Relaxed surfaces of NaLiGe (R-3m)

Miller indices refer to the conventional cell with roughly a = 4.6 Å, c = 21.4 Å. A slab's termination, or an adsorbate's site, needn't be the most stable one. Unless it was free, the lattice is the bulk crystal's, which may come from another functional.

A (0001) slab (2 Ge, 2 Li and 2 Na atoms), relaxed in RPBE:
6
Lattice="4.6898 0 0 -2.3449 4.0615 0 0 0 20.2111" pbc="T T F"
Na 0 0 7.426
Ge 0 2.708 8.889
Li 2.345 1.354 9.654
Li 0 0 10.557
Ge 0 2.708 11.322
Na 2.345 1.354 12.785

A (0001) slab with H added as an adsorbate (6 Ge, 1 H, 6 Li and 6 Na atoms), relaxed in RPBE with the first 9 atoms held:
19
Lattice="0 8.123 0 -7.0347 4.0615 0 0 0 20.2111" pbc="T T F"
Na 0 0 6.176
Na -2.345 4.062 6.176
Na -4.69 8.123 6.176
Ge -4.69 2.708 7.639
Ge 0 2.708 7.639
Ge -2.345 6.769 7.639
Li -2.345 1.354 8.404
Li -4.69 5.415 8.404
Li 0 5.415 8.404
Li 0 0 9.179
Li -2.345 4.062 9.351
Li -4.69 8.123 9.351
Ge -4.644 2.681 10.038
Ge 0 2.761 10.038
Ge -2.391 6.743 10.038
Na -1.773 1.023 11.883
Na -5.262 5.085 11.883
Na 0 6.076 11.883
H 0 0 12.951

A (0001) slab with H added as an adsorbate (6 Ge, 1 H, 6 Li and 6 Na atoms), relaxed in RPBE with the first 9 atoms held:
19
Lattice="0 8.123 0 -7.0347 4.0615 0 0 0 20.2111" pbc="T T F"
Na 0 0 6.176
Na -2.345 4.062 6.176
Na -4.69 8.123 6.176
Ge -4.69 2.708 7.639
Ge 0 2.708 7.639
Ge -2.345 6.769 7.639
Li -2.345 1.354 8.404
Li -4.69 5.415 8.404
Li 0 5.415 8.404
Li -7.002 4.043 9.308
Li -2.344 4.101 9.343
Li -4.723 8.103 9.343
Ge -4.607 2.66 10.142
Ge -0.012 2.682 10.075
Ge -2.329 6.792 10.075
H -5.957 3.439 10.821
Na -2.308 1.333 11.627
Na -0.045 5.349 11.582
Na -4.655 5.487 11.582

A (0001) slab with OH added as an adsorbate (6 Ge, 1 H, 6 Li, 6 Na and 1 O atoms), relaxed in RPBE with the first 9 atoms held:
20
Lattice="0 8.123 0 -7.0347 4.0615 0 0 0 20.2111" pbc="T T F"
Na 0 0 6.176
Na -2.345 4.062 6.176
Na -4.69 8.123 6.176
Ge -4.69 2.708 7.639
Ge 0 2.708 7.639
Ge -2.345 6.769 7.639
Li -2.345 1.354 8.404
Li -4.69 5.415 8.404
Li 0 5.415 8.404
Li -4.69 8.123 9.163
Li -2.344 4.06 9.341
Li -0.001 8.122 9.341
Ge -0.057 2.672 10.037
Ge -4.69 2.774 10.036
Ge -2.288 6.733 10.037
Na -4.69 6.114 11.898
Na -6.438 9.136 11.889
Na -2.942 9.136 11.889
O -4.69 8.134 13.068
H -4.69 8.134 14.037

A (0001) slab with OH added as an adsorbate (6 Ge, 1 H, 6 Li, 6 Na and 1 O atoms), relaxed in RPBE with the first 9 atoms held:
20
Lattice="0 8.123 0 -7.0347 4.0615 0 0 0 20.2111" pbc="T T F"
Na 0 0 6.176
Na -2.345 4.062 6.176
Na -4.69 8.123 6.176
Ge -4.69 2.708 7.639
Ge 0 2.708 7.639
Ge -2.345 6.769 7.639
Li -2.345 1.354 8.404
Li -4.69 5.415 8.404
Li 0 5.415 8.404
Li -2.366 4.073 9.319
Li -4.663 8.141 9.309
Li -0.003 8.093 9.31
Ge -7.024 6.766 9.948
Ge -4.691 2.708 10.087
Ge -2.346 6.77 10.087
Na -1.76 1.653 12.024
Na -5.21 5.725 12.008
Na -6.993 8.83 12.022
O -7.003 6.758 13.239
H -6.996 6.755 14.21

A (0001) slab (6 Ge, 6 Li and 6 Na atoms), relaxed in RPBE with the first 9 atoms held:
18
Lattice="0 8.123 0 -7.0347 4.0615 0 0 0 20.2111" pbc="T T F"
Na 0 0 6.176
Na -2.345 4.062 6.176
Na -4.69 8.123 6.176
Ge -4.69 2.708 7.639
Ge 0 2.708 7.639
Ge -2.345 6.769 7.639
Li -2.345 1.354 8.404
Li -4.69 5.415 8.404
Li 0 5.415 8.404
Li 0 -0.001 9.307
Li -2.345 4.061 9.307
Li -4.69 8.122 9.307
Ge -4.69 2.708 10.072
Ge -0.001 2.707 10.072
Ge -2.344 6.768 10.072
Na -4.69 5.416 11.544
Na -7.034 9.476 11.545
Na -2.346 9.476 11.545

A (0001) slab (4 Ge, 4 Li and 4 Na atoms), relaxed in r2SCAN:
12
Lattice="4.6082 0 0 -2.3041 3.9908 0 0 0 27.0397" pbc="T T F"
Na 0 0 7.415
Ge 0 2.661 8.823
Li 2.304 1.33 9.579
Li 0 0 10.483
Ge 0 2.661 11.201
Na 2.304 1.33 12.646
Na 0 2.661 14.394
Ge 2.304 1.33 15.838
Li 0 0 16.556
Li 0 2.661 17.461
Ge 2.304 1.33 18.216
Na 0 0 19.624

A (0001) slab with Na2 beyond the crystal's formula (8 Ge, 8 Li and 10 Na atoms), relaxed in r2SCAN:
26
Lattice="4.6082 0 0 0 7.9817 0 0 0 30.5152" pbc="T T F"
Na 0 7.945 7.174
Na 2.304 1.543 9.076
Na 0 5.102 9.063
Ge 0 0.009 10.425
Ge 2.304 4.019 10.64
Li 2.304 6.692 11.177
Li 0 2.646 11.343
Li 2.304 1.345 12.167
Li 0 5.329 12.185
Ge 0 0.019 12.826
Ge 2.304 3.983 12.997
Na 2.304 6.714 14.312
Na 0 2.603 14.403
Na 2.304 4.049 16.112
Na 0 7.919 16.203
Ge 0 2.668 17.518
Ge 2.304 6.633 17.689
Li 2.304 1.323 18.33
Li 0 5.306 18.348
Li 2.304 4.006 19.172
Li 0 7.941 19.339
Ge 0 2.632 19.876
Ge 2.304 6.643 20.09
Na 0 5.108 21.439
Na 2.304 1.549 21.452
Na 2.304 6.688 23.341

A (0001) slab with Na2 beyond the crystal's formula (4 Ge, 4 Li and 6 Na atoms), relaxed in r2SCAN:
14
Lattice="4.6082 0 0 -2.3041 3.9908 0 0 0 30.5152" pbc="T T F"
Na 0 0 6.386
Na 2.304 1.33 9.024
Ge 0 0 10.576
Li 0 2.661 11.301
Li 2.304 1.33 12.149
Ge 0 0 12.949
Na 0 2.661 14.382
Na 0 0 16.133
Ge 0 2.661 17.567
Li 2.304 1.33 18.366
Li 0 0 19.214
Ge 0 2.661 19.939
Na 2.304 1.33 21.491
Na 0 2.661 24.129

A (0001) slab with Ge2Li4 beyond the crystal's formula (8 Ge, 10 Li and 6 Na atoms), relaxed in r2SCAN:
24
Lattice="4.6082 0 0 0 7.9817 0 0 0 27.0397" pbc="T T F"
Na 0 7.981 7.438
Li 2.304 3.99 7.832
Ge 0 2.731 8.807
Ge 2.304 6.576 8.83
Li 2.304 1.339 9.539
Li 0 5.315 9.588
Li 0 7.968 10.498
Li 2.304 3.997 10.56
Ge 0 2.644 11.202
Ge 2.304 6.66 11.213
Na 2.304 1.325 12.654
Na 0 5.323 12.659
Na 0 2.666 14.386
Na 2.304 6.65 14.381
Ge 2.304 1.347 15.838
Ge 0 5.313 15.827
Li 2.304 4.004 16.541
Li 0 7.975 16.48
Li 0 2.652 17.501
Li 2.304 6.657 17.451
Ge 2.304 1.26 18.232
Ge 0 5.397 18.21
Li 0 0.001 19.208
Na 2.304 3.992 19.602

A (0001) slab with Ge2Li4 beyond the crystal's formula (4 Ge, 6 Li and 2 Na atoms), relaxed in r2SCAN:
12
Lattice="4.6082 0 0 -2.3041 3.9908 0 0 0 27.0397" pbc="T T F"
Li 0 0 7.785
Ge 0 2.661 8.81
Li 2.304 1.33 9.531
Li 0 0 10.54
Ge 0 2.661 11.207
Na 2.304 1.33 12.652
Na 0 2.661 14.387
Ge 2.304 1.33 15.833
Li 0 0 16.5
Li 0 2.661 17.509
Ge 2.304 1.33 18.23
Li 0 0 19.255

A (0001) slab with N added as an adsorbate (6 Ge, 6 Li, 1 N and 6 Na atoms), relaxed in RPBE with the first 9 atoms held:
19
Lattice="0 8.123 0 -7.0347 4.0615 0 0 0 20.2111" pbc="T T F"
Na 0 0 6.176
Na -2.345 4.062 6.176
Na -4.69 8.123 6.176
Ge -4.69 2.708 7.639
Ge 0 2.708 7.639
Ge -2.345 6.769 7.639
Li -2.345 1.354 8.404
Li -4.69 5.415 8.404
Li 0 5.415 8.404
Li -2.486 4.143 9.226
Li 0 7.961 9.225
Li -4.55 8.205 9.225
Ge -0.002 2.709 9.983
Ge -4.69 2.708 10.12
Ge -2.345 6.769 10.12
Na -2.152 1.464 11.702
Na -4.884 5.528 11.701
Na -7.034 9.254 11.702
N -0.001 2.708 11.756

A (0001) slab with N added as an adsorbate (6 Ge, 6 Li, 1 N and 6 Na atoms), relaxed in RPBE with the first 9 atoms held:
19
Lattice="0 8.123 0 -7.0347 4.0615 0 0 0 20.2111" pbc="T T F"
Na 0 0 6.176
Na -2.345 4.062 6.176
Na -4.69 8.123 6.176
Ge -4.69 2.708 7.639
Ge 0 2.708 7.639
Ge -2.345 6.769 7.639
Li -2.345 1.354 8.404
Li -4.69 5.415 8.404
Li 0 5.415 8.404
Li -0.057 0.061 9.207
Li -2.288 4.123 9.207
Li -4.69 8.322 9.704
Ge -0.117 2.679 10.062
Ge -4.69 2.934 10.135
Ge -2.228 6.74 10.062
N -4.69 9.636 11.25
Na -4.69 5.699 11.534
Na -6.988 9.374 11.641
Na -2.392 9.374 11.641

A (0001) slab (4 Ge, 4 Li and 4 Na atoms), relaxed in r2SCAN+rVV10:
12
Lattice="4.5911 0 0 -2.2955 3.976 0 0 0 26.9995" pbc="T T F"
Na 0 0 7.386
Ge 0 2.651 8.818
Li 2.296 1.325 9.571
Li 0 0 10.462
Ge 0 2.651 11.194
Na 2.296 1.325 12.637
Na 0 2.651 14.363
Ge 2.296 1.325 15.806
Li 0 0 16.537
Li 0 2.651 17.428
Ge 2.296 1.325 18.181
Na 0 0 19.614

A (10-11) slab (8 Ge, 8 Li and 8 Na atoms), relaxed in r2SCAN+rVV10:
24
Lattice="4.5911 0 0 -2.2955 7.0725 0 0 0 29.308" pbc="T T F"
Li 2.296 0.32 7.629
Na 0 4.168 7.738
Ge 0 1.283 8.627
Ge 2.296 5.98 8.797
Na 2.296 2.911 9.634
Li 0 6.856 10.186
Li 0 0.957 11.344
Na 2.296 5.041 11.835
Ge 2.296 1.932 12.462
Ge 0 6.671 12.919
Na 0 3.579 13.506
Li 0 0.546 14.106
Li 2.296 1.689 15.202
Na 0 5.728 15.802
Ge 0 2.636 16.389
Ge 0 0.303 16.846
Na 2.296 4.266 17.473
Li 2.296 1.278 17.964
Li 0 2.452 19.122
Na 2.296 6.397 19.674
Ge 2.296 3.328 20.511
Ge 2.296 0.952 20.681
Na 0 5.139 21.57
Li 0 1.916 21.679

A (21-31) slab (14 Ge, 14 Li and 14 Na atoms), relaxed in r2SCAN+rVV10:
42
Lattice="7.4357 0 0 3.1837 11.3783 0 0 0 24.8769" pbc="T T F"
Na 3.923 1.69 7.506
Li 7.039 2.572 7.717
Ge 1.199 0.39 7.897
Na 6.817 9.836 8
Ge 9.549 11.251 7.977
Li 3.709 9.195 8.602
Na 2.409 5.656 8.796
Li 5.514 6.477 9.213
Ge 4.926 3.769 9.467
Ge 7.199 4.496 9.546
Na 2.062 2.634 9.879
Li 6.549 1.661 10.136
Na 8.653 9.756 10.518
Li 4.111 10.966 10.495
Ge 5.705 8.723 10.62
Ge 3.504 7.68 10.81
Na 7.979 6.749 11.292
Li 4.988 5.486 11.634
Li 7.017 3.632 12.097
Na 4.098 2.427 12.201
Ge 1.093 1.414 12.392
Ge 6.342 0.439 12.484
Na 6.521 10.804 12.676
Li 3.603 9.599 12.779
Li 5.631 7.745 13.243
Na 2.64 6.481 13.585
Ge 7.115 5.551 14.067
Ge 4.914 4.508 14.257
Li 6.508 2.265 14.382
Na 1.966 3.474 14.359
Li 0.887 0.191 14.741
Na 8.557 10.597 14.998
Ge 3.421 8.735 15.331
Ge 5.693 9.462 15.41
Li 5.106 6.753 15.664
Na 8.21 7.575 16.081
Li 6.911 4.036 16.275
Ge 1.071 1.98 16.9
Na 3.802 3.395 16.877
Ge 6.237 1.463 16.98
Li 3.58 10.659 17.16
Na 3.513 0.163 17.371

A (21-31) slab (22 Ge, 22 Li and 22 Na atoms), relaxed in r2SCAN+rVV10:
66
Lattice="7.4357 0 0 3.1837 11.3783 0 0 0 30.8724" pbc="T T F"
Na 3.909 1.666 7.499
Li 7.016 2.549 7.688
Ge 1.181 0.401 7.952
Ge 9.529 11.232 7.998
Na 6.814 9.847 8.061
Li 3.694 9.207 8.621
Na 2.455 5.654 8.835
Li 5.529 6.526 9.161
Ge 4.943 3.758 9.402
Ge 7.201 4.513 9.468
Na 2.045 2.639 9.88
Li 6.556 1.617 10.108
Li 4.121 10.931 10.546
Na 8.666 9.799 10.59
Ge 5.722 8.718 10.669
Ge 3.501 7.74 10.856
Na 7.998 6.759 11.226
Li 5.042 5.524 11.51
Li 6.914 3.535 11.99
Na 4.075 2.426 12.149
Ge 1.11 1.4 12.439
Ge 6.335 0.52 12.567
Na 6.559 10.793 12.736
Li 3.637 9.682 12.944
Li 5.546 7.649 13.297
Na 2.659 6.569 13.561
Ge 7.122 5.48 13.824
Ge 4.924 4.605 14.033
Na 1.976 3.576 14.271
Li 6.586 2.425 14.499
Li 0.891 0.289 14.937
Na 8.621 10.655 15.137
Ge 5.721 9.525 15.343
Ge 3.481 8.734 15.529
Na 8.017 7.604 15.735
Li 5.128 6.592 15.935
Li 6.868 4.455 16.373
Na 4.042 3.305 16.601
Ge 1.094 2.276 16.84
Ge 6.332 1.401 17.048
Na 3.359 0.311 17.311
Li 3.656 10.61 17.576
Li 5.565 8.576 17.929
Na 2.643 7.466 18.137
Ge 7.119 6.36 18.306
Ge 4.908 5.48 18.433
Na 1.943 4.454 18.724
Li 6.54 3.346 18.882
Li 0.977 1.356 19.363
Na 5.456 0.121 19.647
Ge 5.701 10.519 20.017
Ge 3.48 9.541 20.203
Li 5.081 7.327 20.326
Na 7.972 8.459 20.283
Li 6.898 5.264 20.765
Na 3.974 4.242 20.992
Ge 6.253 2.367 21.405
Ge 1.075 3.122 21.47
Li 0.489 0.354 21.712
Na 3.563 1.226 22.037
Li 5.507 9.051 22.251
Na 2.388 8.412 22.812
Ge 4.837 6.479 22.92
Ge 7.108 7.026 22.875
Li 6.438 4.331 23.185
Na 2.109 5.215 23.373

A (11-20) slab (10 Ge, 10 Li and 10 Na atoms), relaxed in r2SCAN+rVV10:
30
Lattice="7.4357 0 0 -2.8347 7.4295 0 0 0 24.0021" pbc="T T F"
Na 3.839 1.634 7.202
Na 0.762 5.796 7.202
Ge 1.136 0.263 7.412
Ge 3.465 7.167 7.412
Li -0.485 2.366 7.651
Li 5.086 5.064 7.651
Ge 4.902 3.228 9.568
Ge -0.301 4.201 9.568
Na 1.99 2.162 9.682
Na 2.611 5.268 9.682
Li 6.512 1.043 9.877
Li -1.911 6.386 9.877
Ge 1.089 0.521 12.001
Na 4.093 1.526 12.001
Li -0.363 2.792 12.001
Li 4.964 4.638 12.001
Na 0.508 5.903 12.001
Ge 3.512 6.909 12.001
Li 6.512 1.043 14.125
Li -1.911 6.386 14.125
Na 1.99 2.162 14.32
Na 2.611 5.268 14.32
Ge 4.902 3.228 14.434
Ge -0.301 4.201 14.434
Li -0.485 2.366 16.351
Li 5.086 5.064 16.351
Ge 1.136 0.263 16.59
Ge 3.465 7.167 16.59
Na 3.839 1.634 16.801
Na 0.762 5.796 16.801

A (11-20) slab (16 Ge, 16 Li and 16 Na atoms), relaxed in r2SCAN+rVV10:
48
Lattice="7.4357 0 0 -2.8347 7.4295 0 0 0 30.8887" pbc="T T F"
Na 3.832 1.627 7.224
Na 0.769 5.803 7.224
Ge 1.136 0.277 7.439
Ge 3.465 7.152 7.439
Li -0.492 2.364 7.657
Li 5.093 5.066 7.657
Ge 4.91 3.217 9.568
Ge -0.309 4.213 9.568
Na 1.962 2.168 9.717
Na 2.639 5.262 9.717
Li 6.483 1.004 9.856
Li -1.882 6.425 9.856
Na 4.06 1.533 11.982
Li -0.476 2.687 11.956
Li 5.077 4.742 11.956
Na 0.541 5.896 11.982
Ge 1.102 0.466 12.062
Ge 3.499 6.963 12.062
Li 6.557 1.091 14.279
Na 1.98 2.174 14.318
Ge 4.91 3.298 14.264
Ge -0.309 4.132 14.264
Na 2.621 5.256 14.318
Li -1.956 6.339 14.279
Ge 1.109 0.417 16.624
Na 4.039 1.541 16.571
Li -0.539 2.624 16.61
Li 5.14 4.806 16.61
Na 0.562 5.888 16.571
Ge 3.492 7.012 16.624
Ge 4.916 3.249 18.827
Ge -0.315 4.181 18.827
Li 6.494 1.028 18.932
Na 1.959 2.182 18.907
Na 2.642 5.248 18.907
Li -1.893 6.402 18.932
Li -0.465 2.71 21.033
Li 5.066 4.719 21.033
Na 4.056 1.547 21.172
Na 0.545 5.883 21.172
Ge 1.108 0.498 21.321
Ge 3.493 6.932 21.321
Li 6.511 1.351 23.231
Li -1.91 6.078 23.231
Ge 4.882 3.437 23.45
Ge -0.281 3.992 23.45
Na 2.187 2.088 23.664
Na 2.414 5.341 23.664

A (12-35) slab (16 Ge, 16 Li and 16 Na atoms), relaxed in r2SCAN+rVV10 with the first 20 atoms held:
48
Lattice="7.4357 0 0 1.4173 12.0638 0 0 0 25.5204" pbc="T T F"
Na 7.99 11.292 10.584
Na 1.212 1.605 10.695
Li 3.71 3.932 10.959
Ge 5.709 6.318 11.042
Li 4.074 1.269 11.734
Ge 3.493 10.946 11.651
Na 6.573 3.596 11.998
Na 1.212 5.973 12.109
Li 3.71 8.3 12.373
Ge 5.709 10.686 12.456
Ge 2.076 3.251 13.065
Li 4.074 5.636 13.148
Na 6.573 7.964 13.412
Na 8.647 10.341 13.522
Li 2.293 0.604 13.786
Ge 4.292 2.99 13.869
Ge 2.076 7.618 14.479
Li 4.074 10.004 14.561
Na 5.156 0.268 14.826
Na 7.23 2.645 14.936
Na 1.534 0.401 7.512
Ge 4.93 10.143 7.462
Li 5.102 0.295 7.557
Li 5.11 7.609 8.207
Ge 7.08 9.781 8.207
Na 1.668 4.328 8.663
Ge 3.624 2.169 8.874
Li 5.241 4.502 9.007
Na 2.602 9.442 8.996
Na 8.009 7.325 9.472
Ge 5.89 1.94 9.559
Li 5.198 11.646 9.715
Ge 3.457 6.59 10.123
Li 5.369 9.026 10.378
Li 2.416 4.91 15.142
Ge 4.327 7.347 15.397
Li 2.587 2.291 15.805
Na 7.211 6.612 16.048
Ge 1.895 11.997 15.961
Na 5.183 4.494 16.524
Li 2.544 9.435 16.513
Ge 4.161 11.768 16.646
Na 6.116 9.609 16.857
Ge 0.705 4.156 17.313
Li 2.675 6.328 17.313
Na 4.834 1.472 18.009
Li 1.266 1.578 17.964
Ge 2.854 3.793 18.059

A (11-26) slab (12 Ge, 12 Li and 12 Na atoms), relaxed in r2SCAN+rVV10:
36
Lattice="7.9519 0 0 2.6506 8.3271 0 0 0 25.7033" pbc="T T F"
Na 3.076 6.054 7.092
Ge 5.237 7.992 7.524
Li 5.063 0.383 8.011
Li 8.161 0.849 8.356
Na 6.786 5.588 8.454
Ge 2.685 1.664 8.722
Ge 9.271 6.932 9.246
Na 5.068 2.932 9.85
Li 3.979 7.376 9.905
Na 2.343 4.381 10.219
Li 6.595 8.083 10.314
Ge 6.637 0.597 10.574
Ge 5.304 5.496 11.228
Na 1.378 1.661 11.435
Li 7.951 6.111 11.61
Li 2.608 6.933 12.19
Na 6.712 3.077 12.455
Ge 5.249 7.463 12.59
Ge 9.329 4.33 13.114
Na 5.216 0.389 13.248
Li 4.019 4.86 13.513
Li 6.627 5.682 14.093
Na 2.598 1.805 14.269
Ge 9.274 6.298 14.475
Ge 5.291 2.869 15.13
Li 7.983 3.71 15.39
Na 4.283 7.412 15.485
Li 2.648 4.417 15.799
Na 6.86 0.534 15.854
Ge 5.308 4.861 16.457
Ge 1.291 1.802 16.981
Na 7.792 6.205 17.249
Li 3.767 2.617 17.347
Li 6.865 3.084 17.692
Ge 1.39 3.801 18.18
Na 3.55 5.74 18.612

A (31-45) slab (20 Ge, 20 Li and 20 Na atoms), relaxed in r2SCAN+rVV10:
60
Lattice="7.4357 0 0 -3.1837 15.9978 0 0 0 26.0648" pbc="T T F"
Li 3.746 14.307 7.618
Na 0.71 15.224 7.898
Ge 3.898 11.711 8.014
Ge 1.714 12.279 8.486
Na -1.385 9.888 8.692
Li 0.947 2.439 8.78
Li 2.409 9.633 8.947
Ge -2.034 15.799 9.037
Na 5.316 3.359 9.133
Na -1.131 13.027 9.246
Ge 6.336 0.472 9.391
Li 2.389 6.421 9.852
Li 3.383 13.76 10.167
Ge 2.614 3.837 10.298
Na -0.66 7.166 10.283
Na 3.447 1.037 10.487
Ge 0.342 4.463 10.682
Li 3.751 11.063 10.651
Ge 4.058 8.288 10.862
Li 0.511 1.82 11.293
Na 0.879 11.681 11.328
Ge 1.704 8.703 11.409
Na 4.775 5.27 11.708
Li -2.235 15.137 11.712
Ge -2.035 12.483 12.142
Na -1.189 9.611 12.442
Na 2.286 15.864 12.421
Li 1.722 6.031 12.462
Ge 3.157 13.009 12.779
Li 2.346 3.336 12.909
Li 3.323 10.309 13.156
Ge 2.512 0.636 13.286
Na -0.578 4.034 13.623
Li 3.947 7.613 13.603
Na 0.2 13.779 13.644
Ge 0.269 1.162 13.923
Na 0.894 8.375 14.357
Li -2.715 14.505 14.353
Na 4.79 1.964 14.737
Ge 3.965 4.942 14.656
Li -2.277 11.825 14.772
Ge 1.611 5.357 15.203
Li 1.918 2.582 15.414
Ge 5.327 9.182 15.383
Na 2.222 12.608 15.578
Na -1.106 6.479 15.782
Ge 3.056 9.808 15.767
Li -0.898 15.883 15.898
Li 3.281 7.223 16.213
Ge -0.667 13.173 16.673
Na 6.801 0.618 16.819
Na 0.353 10.286 16.932
Ge 4.52 13.843 17.028
Li 3.261 4.011 17.118
Li 4.722 11.206 17.285
Na -0.381 3.756 17.373
Ge 3.955 1.366 17.578
Ge 1.771 1.934 18.05
Na 1.776 14.419 18.167
Li -1.26 15.336 18.447

A (31-45) slab (30 Ge, 30 Li and 30 Na atoms), relaxed in r2SCAN+rVV10:
90
Lattice="7.4357 0 0 -3.1837 15.9978 0 0 0 31.3951" pbc="T T F"
Li 3.738 14.28 7.685
Na 0.7 15.183 7.959
Ge 3.879 11.691 8.08
Ge 1.695 12.276 8.533
Li 0.965 2.369 8.706
Na -1.452 9.834 8.716
Na 5.338 3.301 9.006
Li 2.37 9.667 9.019
Ge -2.027 15.756 9.125
Na -1.144 12.979 9.307
Ge 6.334 0.433 9.438
Li 2.403 6.483 9.741
Ge 2.619 3.871 10.136
Li 3.382 13.728 10.232
Na -0.591 7.237 10.436
Na 3.474 1.07 10.491
Ge 0.351 4.484 10.516
Li 3.738 11.035 10.762
Ge 4.068 8.284 10.91
Li 0.495 1.819 11.221
Na 0.88 11.68 11.381
Na 4.806 5.266 11.493
Ge 1.749 8.741 11.512
Li -2.256 15.133 11.77
Ge -2.032 12.477 12.212
Li 1.853 6.018 12.292
Na 2.309 15.864 12.44
Na -1.189 9.613 12.53
Li 2.284 3.318 12.77
Ge 3.169 13.012 12.86
Ge 2.536 0.654 13.284
Li 3.316 10.308 13.336
Na -0.561 4.086 13.473
Na 0.241 13.796 13.64
Li 3.822 7.555 13.668
Ge 0.317 1.234 13.888
Ge 3.928 4.886 14.292
Li -2.657 14.529 14.439
Na 0.899 8.352 14.51
Na 4.816 2.026 14.668
Ge 1.707 5.462 14.919
Li -2.293 11.804 14.903
Ge 5.364 9.111 15.379
Li 1.946 2.777 15.452
Na -1.214 6.251 15.696
Na 2.282 12.569 15.699
Li 2.306 0.046 15.943
Ge 3.14 9.709 16.016
Li 3.361 7.016 16.492
Ge -0.639 13.358 16.477
Na 6.872 0.797 16.727
Na 0.169 10.468 16.885
Li 3.725 4.291 16.956
Ge 4.577 13.934 17.103
Ge 3.935 1.589 17.507
Li 4.682 11.266 17.727
Na 0.827 5.025 17.755
Na 1.629 14.734 17.922
Ge 1.716 2.168 18.111
Li 5.188 8.512 18.059
Ge 5.335 5.809 18.536
Li -1.216 15.502 18.625
Na 2.257 9.207 18.865
Na 6.195 2.956 18.955
Li -0.784 12.802 19.103
Ge 3.1 6.344 19.183
Li 3.325 3.687 19.625
Ge -0.681 10.079 19.883
Na 3.699 13.554 19.902
Na 0.189 7.14 20.014
Li 3.757 1.004 20.174
Ge 4.436 10.536 20.485
Li 4.766 7.785 20.633
Na 0.778 1.752 20.904
Ge 0.717 14.337 20.879
Na 1.66 11.583 20.959
Li 5.122 5.092 21.163
Ge -1.55 14.949 21.259
Li -1.334 12.338 21.654
Ge 5.353 2.389 21.957
Na 2.212 5.841 22.088
Ge 3.095 3.064 22.27
Li -1.301 9.153 22.376
Na 3.166 15.519 22.389
Li 3.287 0.454 22.689
Na 2.52 8.987 22.68
Ge -0.627 6.544 22.862
Ge 4.625 7.129 23.316
Na 0.368 3.637 23.437
Li 4.766 4.54 23.71

A (21-34) slab (16 Ge, 16 Li and 16 Na atoms), relaxed in r2SCAN+rVV10:
48
Lattice="7.4357 0 0 2.8347 11.8114 0 0 0 26.1381" pbc="T T F"
Li 9.698 10.095 7.655
Ge 2.423 7.481 7.82
Na 6.689 10.99 7.985
Na 4.332 5.386 8.226
Ge 7.711 8.097 8.348
Li 8.296 5.453 8.679
Li 0.927 2.254 9.048
Na 4.849 8.596 9.068
Ge 3.957 11.408 9.168
Ge 6.315 0.212 9.635
Na 5.436 2.953 10.045
Li 9.454 9.331 10.163
Ge 2.637 3.879 10.355
Li 2.297 6.603 10.529
Na 3.345 0.831 10.628
Ge 7.783 4.367 11.091
Na 6.867 7.301 11.134
Li 0.471 1.591 11.579
Li 3.732 10.701 11.783
Ge 3.99 8.044 11.994
Na 4.761 5.179 12.179
Na 8.282 11.361 12.544
Ge 9.181 8.468 12.714
Li 2.533 3.017 12.982
Li 1.719 5.778 13.156
Ge 2.506 0.326 13.424
Na 6.241 9.244 13.594
Na 6.926 3.615 13.959
Ge 0.262 0.75 14.144
Li 3.354 9.905 14.355
Li 3.781 7.203 14.559
Na 4.821 1.494 15.004
Ge 3.905 4.427 15.047
Na 8.343 7.964 15.51
Li 1.955 2.192 15.609
Ge 1.615 4.915 15.783
Li 5.069 11.275 15.975
Na 6.251 5.842 16.093
Ge 5.372 8.583 16.503
Ge 3.129 9.198 16.97
Na 6.838 0.198 17.07
Li 3.325 6.54 17.09
Li 3.392 3.342 17.459
Ge 3.976 0.698 17.79
Na 7.356 3.408 17.912
Na 7.833 9.616 18.153
Ge 1.829 1.314 18.318
Li 4.824 10.511 18.483

A (21-34) slab (24 Ge, 24 Li and 24 Na atoms), relaxed in r2SCAN+rVV10:
72
Lattice="7.4357 0 0 2.8347 11.8114 0 0 0 31.9137" pbc="T T F"
Li 9.741 10.185 7.702
Ge 2.448 7.577 7.822
Na 6.704 11.072 8.049
Na 4.455 5.583 8.235
Ge 7.723 8.151 8.368
Li 8.346 5.511 8.622
Li 0.974 2.296 9.062
Na 4.874 8.697 9.155
Ge 3.985 11.483 9.269
Ge 6.317 0.252 9.685
Na 5.42 2.985 9.853
Li 9.453 9.388 10.2
Ge 2.647 3.964 10.359
Li 2.322 6.694 10.461
Na 3.376 0.913 10.735
Ge 7.768 4.383 11.011
Na 6.905 7.332 11.161
Li 0.41 1.592 11.557
Li 3.745 10.704 11.857
Ge 3.987 8.037 12.041
Na 4.828 5.176 12.072
Na 8.293 11.354 12.588
Ge 9.194 8.496 12.76
Li 1.884 5.769 12.942
Li 2.395 3.002 13.035
Ge 2.525 0.292 13.508
Na 6.253 9.214 13.617
Na 6.913 3.691 13.914
Ge 0.289 0.799 14.138
Li 3.375 9.897 14.461
Li 3.713 7.131 14.618
Ge 3.929 4.39 14.829
Na 4.832 1.529 14.98
Ge 1.723 4.94 15.52
Na 8.322 7.844 15.567
Li 1.954 2.216 15.77
Li 5.133 11.251 16.144
Na 6.2 5.624 16.347
Ge 5.364 8.528 16.394
Na 6.856 0.128 16.934
Ge 3.158 9.078 17.085
Li 3.373 6.337 17.296
Li 3.711 3.57 17.453
Ge 3.963 0.857 17.776
Na 7.609 9.777 18
Na 8.269 4.253 18.296
Ge 1.727 1.365 18.405
Li 4.692 10.466 18.879
Li 5.203 7.699 18.972
Ge 5.329 4.972 19.154
Na 6.23 2.114 19.326
Na 2.259 8.292 19.841
Ge 3.1 5.431 19.872
Li 3.341 2.764 20.057
Li 3.842 0.064 20.357
Na 7.618 6.136 20.752
Ge 6.754 9.085 20.903
Na 0.876 0.743 21.179
Li 4.764 6.774 21.453
Ge 4.439 9.504 21.555
Li 5.069 4.079 21.714
Na 9.102 10.482 22.06
Ge 5.371 1.404 22.229
Ge 3.102 1.984 22.645
Na 2.213 4.771 22.759
Li 6.113 11.171 22.852
Li 6.176 7.957 23.292
Ge 6.799 5.317 23.546
Na 2.632 7.885 23.679
Na 7.819 2.396 23.865
Ge 4.639 5.891 24.092
Li 4.781 3.282 24.212
